Relaxed structures from a DFT study of these cases:
- W on Al's site in CuAl2 (I4/mcm)
- W on Cu's site in CuAl2 (I4/mcm)

They can include metastable forms and reference structures, such as a clean host or a free molecule. Learned potentials proposed many of the starting structures, and made any amorphous part.

A periodic cell (Al128Cu63W), relaxed in r2SCAN:
192
Lattice="-12.0028 0 -9.6007 0 12.0028 -9.6007 12.0028 0 -9.6007" pbc="T T T"
Al 0.972 9.951 -26.358
Al -2.052 11.031 -26.358
Al 0.961 8.054 -24.008
Al -0.958 9.951 -23.972
Al -3.948 11.042 -24.008
Al 2.051 11.045 -23.972
Cu 0 6.025 -22.809
Cu -3.004 8.998 -22.797
Cu 3.005 8.999 -22.797
Al 2.05 6.959 -21.605
Al -0.958 8.062 -21.609
Al -5.044 9.953 -21.605
Al 0.963 9.965 -21.593
Al -2.038 11.04 -21.593
Al 3.941 11.045 -21.609
Cu 0 6.035 -20.402
Cu -3.005 8.998 -20.402
Cu 3.005 8.998 -20.402
Al 0.967 2.11 -19.2
Al -0.984 4.008 -19.184
Al 2.032 5.042 -19.193
Al -3.967 5.057 -19.195
Al -2.05 6.959 -19.198
Al 3.957 6.955 -19.201
Al -5.048 8.046 -19.201
Al 6.946 8.036 -19.195
Al 0.958 8.062 -19.194
Al -6.961 9.97 -19.193
Al -0.963 9.965 -19.21
Al 5.044 9.953 -19.198
Al -9.893 11.036 -19.2
Al -3.941 11.045 -19.194
Al 2.038 11.04 -19.21
Al 7.995 11.019 -19.184
Cu -2.998 3.009 -17.999
Cu 3.009 2.998 -17.999
Cu -6.001 6.001 -17.998
Cu 0 6.025 -17.994
Cu 6.001 6.001 -17.998
Cu -9.005 8.994 -17.999
Cu -3.005 8.999 -18.006
Cu 3.004 8.998 -18.006
Cu 8.994 9.005 -17.999
Cu 0 0 -17.923
Al 2.052 0.972 -16.757
Al -0.972 2.052 -16.757
Al 5.059 2.057 -16.792
Al 0.951 3.944 -16.818
Al -5.041 3.959 -16.8
Al 3.959 5.041 -16.8
Al -2.057 5.059 -16.792
Al -9.946 6.943 -16.792
Al -3.962 6.961 -16.802
Al 2.05 6.955 -16.797
Al 8.043 6.961 -16.8
Al -6.961 8.043 -16.8
Al 5.042 8.041 -16.802
Al -0.961 8.054 -16.795
Al 6.943 9.946 -16.792
Al -5.048 9.953 -16.797
Al 0.958 9.951 -16.831
Al -2.051 11.045 -16.831
Al 3.948 11.042 -16.795
Al -8.059 11.052 -16.818
Cu 0 0 -15.565
Cu -3.013 3.003 -15.592
Cu 3.003 3.013 -15.592
Cu -6.001 6.001 -15.601
Cu 0.002 6.001 -15.601
Cu 6.001 6.001 -15.601
Cu -8.99 9 -15.592
Cu -3.013 9 -15.61
Cu 3.003 8.99 -15.61
Cu 9 8.99 -15.592
Cu -6.001 12 -15.601
Al -2.051 0.958 -14.371
Al 3.948 0.961 -14.407
Al -5.048 2.05 -14.405
Al 0.958 2.051 -14.371
Al 6.943 2.057 -14.411
Al -0.961 3.948 -14.407
Al -6.961 3.959 -14.402
Al 5.042 3.962 -14.401
Al -3.962 5.042 -14.401
Al 2.05 5.048 -14.405
Al 8.043 5.041 -14.402
Al -9.946 5.059 -14.411
Al -2.057 6.943 -14.411
Al -8.041 6.961 -14.401
Al 3.959 6.961 -14.402
Al 9.953 6.955 -14.405
Al -5.041 8.043 -14.402
Al 6.961 8.041 -14.401
Al 0.951 8.059 -14.384
Al 5.059 9.946 -14.411
Al -6.955 9.953 -14.405
Al -0.972 9.951 -14.445
Al 2.052 11.031 -14.445
Al -3.944 11.052 -14.384
Cu -5.978 0 -13.208
Cu 0 0 -13.193
Cu 5.978 0 -13.208
Cu -9.005 3.009 -13.204
Cu -3.005 3.004 -13.196
Cu 3.004 3.005 -13.196
Cu 8.994 2.998 -13.204
Cu -6.001 6.001 -13.204
Cu 0 5.978 -13.208
Cu 6.001 6.001 -13.204
Cu -2.998 8.994 -13.204
Cu 3.009 9.005 -13.204
Al -9.893 0.967 -12.003
Al -3.941 0.958 -12.008
Al 2.038 0.963 -11.993
Al 7.995 0.984 -12.019
Al -6.961 2.032 -12.009
Al -0.963 2.038 -11.993
Al 5.044 2.05 -12.004
Al 11.036 2.11 -12.003
Al 0.958 3.941 -12.008
Al -11.019 4.008 -12.019
Al -5.048 3.957 -12.001
Al 6.946 3.967 -12.008
Al -2.05 5.044 -12.004
Al 3.957 5.048 -12.001
Al 9.97 5.042 -12.009
Al -8.036 5.057 -12.008
Al -3.967 6.946 -12.008
Al 2.032 6.961 -12.009
Al 8.046 6.955 -12.001
Al -6.955 8.046 -12.001
Al -0.984 7.995 -12.019
Al 5.057 8.036 -12.008
Al 0.967 9.893 -12.003
Al -5.042 9.97 -12.009
Al -2.11 11.036 -12.003
Al 4.008 11.019 -12.019
Cu -5.968 0 -10.801
Cu 0 0 -10.801
Cu 5.968 0 -10.801
Cu -8.963 3.04 -10.801
Cu -3.005 3.005 -10.801
Cu 3.005 3.005 -10.801
Cu 8.963 3.04 -10.801
Cu -6.001 6.001 -10.801
Cu 0 5.968 -10.801
Cu 6.001 6.001 -10.801
Cu -3.04 8.963 -10.801
Cu 3.04 8.963 -10.801
Al -7.995 0.984 -9.583
Al -2.038 0.963 -9.609
Al 3.941 0.958 -9.593
Al 9.893 0.967 -9.599
Al -5.044 2.05 -9.597
Al 0.963 2.038 -9.609
Al 6.961 2.032 -9.593
Al -0.958 3.941 -9.593
Al -6.946 3.967 -9.594
Al 5.048 3.957 -9.6
Al -3.957 5.048 -9.6
Al 2.05 5.044 -9.597
Al 3.967 6.946 -9.594
Al -2.032 6.961 -9.593
Al 0.984 7.995 -9.583
Al -0.967 9.893 -9.599
Cu -5.978 0 -8.393
Cu 0 0 -8.408
Cu 5.978 0 -8.393
Cu -3.004 3.005 -8.405
Cu 3.005 3.004 -8.405
Cu 0 5.978 -8.393
Al -3.948 0.961 -7.194
Al 2.051 0.958 -7.231
Al 8.059 0.951 -7.217
Al 5.048 2.05 -7.196
Al -0.958 2.051 -7.231
Al 0.961 3.948 -7.194
Al -5.042 3.962 -7.201
Al -2.05 5.048 -7.196
Al 3.962 5.042 -7.201
Al -0.951 8.059 -7.217
Cu 0 0 -6.036
Cu 6.001 0.002 -6
Cu -3.003 3.013 -6.009
Cu 3.013 3.003 -6.009
Cu -0.002 6.001 -6
Al -2.052 0.972 -4.845
Al 3.944 0.951 -4.784
Al 0.972 2.052 -4.845
Al -0.951 3.944 -4.784
Cu 0 0 -3.679
W 0 0 -1.2

A periodic cell (Al127Cu64W), relaxed in r2SCAN:
192
Lattice="-12.0028 0 -9.6007 0 12.0028 -9.6007 12.0028 0 -9.6007" pbc="T T T"
Al -2.036 11.055 -26.414
Al 0.96 8.054 -24.014
Al -0.948 9.962 -24.014
Al -3.966 11.04 -24.005
Al 2.055 11.057 -24.006
Cu 0.006 6.017 -22.807
Cu -2.985 9.008 -22.807
Cu 2.999 9.008 -22.799
Cu -6.028 11.985 -22.8
Cu 0.006 12.001 -22.799
Al 0.951 3.972 -21.602
Al -2.035 5.054 -21.602
Al -3.948 6.967 -21.602
Al 2.046 6.961 -21.602
Al -0.951 8.051 -21.602
Al -5.03 9.953 -21.602
Al 0.954 9.956 -21.602
Al 6.939 9.957 -21.602
Al -2.041 11.048 -21.602
Al 3.968 11.055 -21.602
Cu 0.006 6.017 -20.396
Cu -2.985 9.008 -20.396
Cu 2.999 9.008 -20.404
Cu -6.028 11.985 -20.403
Cu 0.006 12.001 -20.404
Al -10.046 10.959 -19.315
Al 0.942 2.045 -19.199
Al -0.954 3.973 -19.199
Al 2.038 5.036 -19.198
Al -3.947 5.055 -19.194
Al -2.036 6.966 -19.195
Al 3.953 6.956 -19.2
Al -5.029 8.048 -19.199
Al 6.934 8.035 -19.187
Al 0.96 8.054 -19.189
Al -6.957 9.944 -19.199
Al -0.948 9.962 -19.189
Al 5.043 9.968 -19.203
Al -3.966 11.04 -19.198
Al 8.052 11.045 -19.208
Al 2.055 11.057 -19.197
Cu -0.002 0.017 -17.99
Cu -3 3.001 -18.001
Cu 2.993 2.991 -18.003
Cu -6.001 6.002 -18.001
Cu 0.003 6.013 -17.987
Cu 5.994 5.992 -18.001
Cu -8.985 9 -17.99
Cu -2.989 9.005 -17.987
Cu 3.007 9.004 -18.009
Cu 9.033 9.007 -18.02
Cu -6.011 11.995 -18.003
Al 2.045 0.951 -16.806
Al -0.954 2.058 -16.785
Al -5.048 3.954 -16.804
Al 0.958 3.973 -16.791
Al 6.955 3.954 -16.799
Al -2.041 5.045 -16.796
Al 3.951 5.045 -16.803
Al -9.95 6.966 -16.813
Al -3.957 6.961 -16.796
Al 2.053 6.966 -16.79
Al 8.046 6.961 -16.806
Al -6.944 8.048 -16.785
Al 5.058 8.048 -16.818
Al -0.935 8.067 -16.789
Al -11.011 9.994 -16.81
Al -5.029 9.961 -16.791
Al 0.992 9.994 -16.793
Al 6.974 9.961 -16.812
Al -8.052 11.047 -16.806
Al 3.951 11.047 -16.797
Al -2.036 11.055 -16.79
Cu 0.002 0.007 -15.594
Cu -3.01 2.993 -15.602
Cu 3.001 3.001 -15.603
Cu -6.009 5.992 -15.602
Cu 0.005 6.032 -15.582
Cu 6.002 6.002 -15.601
Cu -8.995 9.004 -15.594
Cu -2.97 9.007 -15.582
Cu 3.018 9 -15.612
Cu 9.014 9.005 -15.616
Cu 5.992 11.995 -15.6
Al -2.046 0.953 -14.402
Al 3.966 0.965 -14.401
Al -5.061 2.033 -14.4
Al 0.966 2.043 -14.4
Al 6.961 2.045 -14.406
Al -6.969 3.941 -14.4
Al -0.967 3.933 -14.415
Al 5.045 3.961 -14.406
Al -9.965 5.036 -14.404
Al -3.979 5.023 -14.397
Al 2.043 5.052 -14.395
Al 8.056 5.055 -14.408
Al -2.086 6.916 -14.409
Al -8.049 6.956 -14.402
Al 3.977 6.958 -14.406
Al 9.967 6.966 -14.408
Al -5.069 8.035 -14.415
Al 6.974 8.048 -14.403
Al 0.972 8.079 -14.361
Al 5.046 9.944 -14.404
Al -6.96 9.968 -14.4
Al -0.923 9.975 -14.361
Al -3.95 11.045 -14.395
Al 1.957 10.959 -14.287
Cu 6.02 0.006 -13.201
Cu -9.02 2.974 -13.2
Cu -3.014 2.982 -13.199
Cu 3.007 3.019 -13.201
Cu 8.994 3.017 -13.203
Cu -6.02 5.988 -13.199
Cu -0.023 5.95 -13.208
Cu 6.017 5.994 -13.203
Cu -3.052 8.979 -13.208
Cu 3.044 8.959 -13.202
Al -3.978 0.94 -12.001
Al 2.053 0.967 -12.001
Al 8.077 0.952 -12.001
Al -6.979 2.024 -12.001
Al -0.964 2.036 -12.001
Al 5.051 2.05 -12.001
Al 11.033 2.079 -12.001
Al -5.068 3.934 -12.001
Al 0.955 3.939 -12.001
Al 6.962 3.961 -12.001
Al -8.063 5.024 -12.001
Al -2.063 5.027 -12.001
Al 3.953 5.076 -12.001
Al -3.975 6.939 -12.001
Al 1.992 6.988 -12.001
Al -1.069 7.933 -12.001
Al -6.966 8.038 -12.001
Al 5.08 8.033 -12.001
W 0.747 9.749 -12.001
Al -2.014 10.994 -12.001
Al 3.902 11.006 -12.001
Cu 6.02 0.006 -10.801
Cu -9.02 2.974 -10.802
Cu -3.014 2.982 -10.803
Cu 3.007 3.019 -10.801
Cu 8.994 3.017 -10.798
Cu -6.02 5.988 -10.803
Cu -0.023 5.95 -10.794
Cu 6.017 5.994 -10.798
Cu -3.052 8.979 -10.794
Cu 3.044 8.959 -10.8
Al -8.112 0.89 -9.603
Al -2.046 0.953 -9.6
Al 3.966 0.965 -9.601
Al 9.958 0.976 -9.596
Al -5.061 2.033 -9.602
Al 0.966 2.043 -9.602
Al 6.961 2.045 -9.596
Al -6.969 3.941 -9.602
Al -0.967 3.933 -9.587
Al 5.045 3.961 -9.596
Al -3.979 5.023 -9.605
Al 2.043 5.052 -9.607
Al -2.086 6.916 -9.593
Al 3.977 6.958 -9.596
Al 0.972 8.079 -9.641
Al -0.923 9.975 -9.641
Cu 0.002 0.007 -8.408
Cu 6.002 0 -8.399
Cu -3.01 2.993 -8.4
Cu 3.001 3.001 -8.399
Cu 0.005 6.032 -8.419
Al -3.957 0.95 -7.203
Al 8.045 0.95 -7.199
Al 2.045 0.951 -7.196
Al -6.966 2.036 -7.214
Al 5.037 2.036 -7.187
Al -0.954 2.058 -7.217
Al 0.958 3.973 -7.211
Al -2.041 5.045 -7.205
Al 3.951 5.045 -7.199
Al -0.935 8.067 -7.212
Cu -6.001 0 -6.003
Cu -0.002 0.017 -6.011
Cu -3 3.001 -6.001
Cu 2.993 2.991 -5.999
Cu 0.003 6.013 -6.015
Al 3.891 0.89 -4.798
Al -2.045 0.976 -4.805
Al 0.942 2.045 -4.803
Al -0.954 3.973 -4.803
Cu -0.043 0.043 -3.601
Al 2.004 0.901 -2.4
Cu -0.043 0.043 -1.199
